Relaxed crystal structures

Hf2GeN4 (Cmmm), relaxed in r2SCAN:
{"group": "Cmmm", "cell": {"a": 6.37, "b": 8.674, "c": 3.088}, "sites": [["Hf", "4e", 0.25, 0.25, 0], ["Ge", "2c", 0.5, 0, 0.5], ["N", "4g", 0.2951, 0, 0], ["N", "4j", 0, 0.2535, 0.5]]}

Hf2GeN4 (Pbam), relaxed in r2SCAN:
{"group": "Pbam", "cell": {"a": 5.403, "b": 8.932, "c": 3.149}, "sites": [["Ge", "2a", 0, 0, 0], ["Hf", "4h", 0.0799, 0.3251, 0.5], ["N", "4h", 0.2447, 0.0484, 0.5], ["N", "4g", 0.3722, 0.2986, 0]]}

Hf2GeN4 (Pnma), relaxed in r2SCAN:
{"group": "Pnma", "cell": {"a": 10.771, "b": 6.349, "c": 5.105}, "sites": [["Hf", "4a", 0, 0, 0], ["Hf", "4c", 0.279, 0.25, 0.9861], ["Ge", "4c", 0.0965, 0.25, 0.4337], ["N", "4c", 0.0914, 0.25, 0.7858], ["N", "4c", 0.4384, 0.25, 0.2369], ["N", "8d", 0.1665, 0.0207, 0.2571]]}

Hf2GeN4 (Fddd), relaxed in r2SCAN:
{"group": "Fddd", "origin": 2, "cell": {"a": 6.246, "b": 10.93, "c": 10.035}, "sites": [["Ge", "8a", 0.125, 0.125, 0.125], ["Hf", "16g", 0.125, 0.125, 0.4307], ["N", "32h", -0.0424, 0.0499, 0.254]]}

Hf2GeN4 (Pnma), relaxed in r2SCAN:
{"group": "Pnma", "cell": {"a": 9.469, "b": 3.055, "c": 10.593}, "sites": [["Hf", "4c", 0.7514, 0.25, 0.6509], ["Hf", "4c", 0.4096, 0.25, 0.1101], ["Ge", "4c", 0.4367, 0.25, 0.6151], ["N", "4c", 0.1964, 0.25, 0.1836], ["N", "4c", 0.1315, 0.25, 0.462], ["N", "4c", 0.5442, 0.25, 0.766], ["N", "4c", 0.4044, 0.25, 0.4367]]}

Hf2GeN4 (Pnma), relaxed in r2SCAN:
{"group": "Pnma", "cell": {"a": 8.578, "b": 3.154, "c": 11.629}, "sites": [["Hf", "4c", 0.6893, 0.25, 0.6748], ["Ge", "4c", 0.5083, 0.25, 0.1477], ["Hf", "4c", 0.3559, 0.25, 0.5797], ["N", "4c", 0.2935, 0.25, 0.1708], ["N", "4c", 0.1891, 0.25, 0.4376], ["N", "4c", 0.4474, 0.25, 0.7702], ["N", "4c", 0.4677, 0.25, 0.4064]]}

Hf2GeN4 (P4122), relaxed in r2SCAN:
{"group": "P4_122", "cell": {"a": 6.254, "c": 8.698}, "sites": [["Hf", "4a", 0, 0.2598, 0], ["Ge", "4b", 0.5, 0.2643, 0], ["Hf", "4c", 0.2504, 0.2504, 0.375], ["N", "8d", 0.9717, 0.2607, 0.2492], ["N", "8d", 0.5106, 0.2647, 0.2295]]}

Hf2GeN4 (R-3), relaxed in r2SCAN:
{"group": "R-3", "cell": {"a": 14.183, "c": 10.379}, "sites": [["Hf", "18f", 0.0443, 0.2017, 0.0912], ["Hf", "18f", 0.0502, 0.2501, 0.425], ["Ge", "18f", 0.2239, 0.1811, 0.2551], ["N", "18f", 0.1294, 0.2364, 0.2673], ["N", "18f", 0.3471, 0.3132, 0.2316], ["N", "18f", 0.2312, 0.1136, 0.4045], ["N", "18f", 0.1703, 0.1062, 0.1025]]}

Hf2GeN4 (Pmma), relaxed in r2SCAN:
{"group": "Pmma", "cell": {"a": 6.103, "b": 3.158, "c": 8.836}, "sites": [["Hf", "2d", 0, 0.5, 0.5], ["Hf", "2e", 0.25, 0, 0.7942], ["Ge", "2f", 0.25, 0.5, 0.1414], ["N", "2e", 0.25, 0, 0.0282], ["N", "2e", 0.25, 0, 0.5152], ["N", "4j", 0.5115, 0.5, 0.2517]]}

Hf2GeN4 (Imma), relaxed in r2SCAN:
{"group": "Imma", "cell": {"a": 6.175, "b": 12.496, "c": 8.829}, "sites": [["Hf", "4a", 0, 0, 0], ["Hf", "4e", 0, 0.25, 0.9539], ["Hf", "8g", 0.25, 0.1246, 0.25], ["Ge", "8h", 0, 0.121, 0.6156], ["N", "4e", 0, 0.25, 0.2275], ["N", "4e", 0, 0.25, 0.7222], ["N", "8h", 0, 1.0032, 0.2513], ["N", "16j", 0.2431, 0.1238, 1.0011]]}

Hf2GeN4 (Cmmm), relaxed in r2SCAN:
{"group": "Cmmm", "cell": {"a": 6.116, "b": 17.621, "c": 3.157}, "sites": [["Hf", "4h", 0.2565, 0, 0.5], ["Hf", "4i", 0, 0.1495, 0], ["Ge", "4j", 0, 0.3227, 0.5], ["N", "2a", 0, 0, 0], ["N", "2b", 0.5, 0, 0], ["N", "4i", 0, 0.2659, 0], ["N", "8q", 0.2337, 0.1247, 0.5]]}

Hf2GeN4 (Pmma), relaxed in HSE06:
{"group": "Pmma", "cell": {"a": 6.103, "b": 3.158, "c": 8.826}, "sites": [["Hf", "2d", 0, 0.5, 0.5], ["Hf", "2e", 0.25, 0, 0.795], ["Ge", "2f", 0.25, 0.5, 0.1415], ["N", "2e", 0.25, 0, 0.029], ["N", "2e", 0.25, 0, 0.5151], ["N", "4j", 0.5115, 0.5, 0.2518]]}

Hf2GeN4 (Pnma), relaxed in HSE06:
{"group": "Pnma", "cell": {"a": 10.773, "b": 6.349, "c": 5.1}, "sites": [["Hf", "4a", 0, 0, 0], ["Hf", "4c", 0.2786, 0.25, 0.9875], ["Ge", "4c", 0.0963, 0.25, 0.4338], ["N", "4c", 0.0915, 0.25, 0.7859], ["N", "4c", 0.4389, 0.25, 0.2366], ["N", "8d", 0.1664, 0.0213, 0.2575]]}

Hf2GeN4 (P21/m), relaxed in r2SCAN:
{"group": "P2_1/m", "cell": {"a": 8.677, "b": 3.201, "c": 13.061, "beta": 106.06}, "sites": [["Hf", "2e", 0.0085, 0.25, 0.2898], ["Hf", "2e", 0.1722, 0.25, 0.5498], ["Hf", "2e", 0.6241, 0.25, 0.6003], ["Hf", "2e", 0.7808, 0.25, 0.8466], ["Ge", "2e", 0.2327, 0.25, 0.9198], ["Ge", "2e", 0.5933, 0.25, 0.2292], ["N", "2e", 0.0272, 0.25, 0.8211], ["N", "2e", 0.2168, 0.25, 0.0539], ["N", "2e", 0.2494, 0.25, 0.2859], ["N", "2e", 0.383, 0.25, 0.5107], ["N", "2e", 0.5168, 0.25, 0.758], ["N", "2e", 0.6696, 0.25, 0.1092], ["N", "2e", 0.7836, 0.25, 0.3393], ["N", "2e", 0.919, 0.25, 0.5762]]}
